Relaxed point defects in Rh2TiAl (I4/mmm)

Each is one defect in a periodic cell, named by the atoms that it adds and removes. Nearby atoms may have rearranged, and its site needn't be the most stable one. Unless it was free, the lattice is the bulk crystal's, which may come from another functional.

One Ti vacancy (Al16Rh32Ti15), relaxed in r2SCAN:
63
Lattice="0 8.267 6.5664 8.267 0 6.5664 16.534 16.534 13.1328" pbc="T T T"
Ti 2.063 2.063 3.24
Al 4.134 0 3.283
Al 0 4.134 3.283
Al 4.134 4.134 3.283
Rh 6.194 4.144 4.933
Rh 4.144 6.194 4.933
Al 6.246 2.021 6.566
Ti 4.134 4.134 6.566
Ti 8.267 4.136 6.566
Al 2.021 6.246 6.566
Al 6.219 6.219 6.566
Ti 4.136 8.267 6.566
Ti 8.267 8.267 6.566
Rh 8.267 2.083 8.203
Rh 6.194 4.144 8.2
Rh 4.144 6.194 8.2
Rh 2.083 8.267 8.203
Rh 8.267 6.212 8.251
Rh 6.212 8.267 8.251
Rh 10.322 8.267 8.251
Rh 8.267 10.322 8.251
Al 12.401 8.267 9.85
Al 8.267 12.401 9.85
Al 12.401 12.401 9.85
Ti 10.33 6.204 9.893
Al 8.267 8.267 9.919
Ti 6.204 10.33 9.893
Ti 10.33 10.33 9.893
Rh 10.35 8.267 11.496
Rh 12.411 10.34 11.499
Rh 8.267 10.35 11.496
Rh 10.34 12.411 11.499
Rh 14.461 12.391 11.499
Rh 12.391 14.461 11.499
Al 10.288 10.288 13.133
Al 14.486 10.316 13.133
Ti 12.401 12.401 13.133
Ti 16.534 12.398 13.133
Al 10.316 14.486 13.133
Al 14.513 14.513 13.133
Ti 12.398 16.534 13.133
Rh 12.411 10.34 14.766
Rh 10.34 12.411 14.766
Rh 14.461 12.391 14.766
Rh 12.391 14.461 14.766
Rh 16.534 14.451 14.769
Rh 14.451 16.534 14.769
Al 16.534 16.534 16.347
Ti 14.471 14.471 16.373
Ti 18.597 14.471 16.373
Ti 14.471 18.597 16.373
Rh 16.534 14.479 18.015
Rh 14.479 16.534 18.015
Rh 18.589 16.534 18.015
Rh 16.534 18.589 18.015
Rh 22.718 16.534 18.063
Rh 20.658 18.607 18.066
Rh 18.607 20.658 18.066
Rh 16.534 22.718 18.063
Al 18.583 18.583 19.699
Rh 20.658 18.607 21.333
Rh 18.607 20.658 21.333
Ti 22.738 22.738 23.025
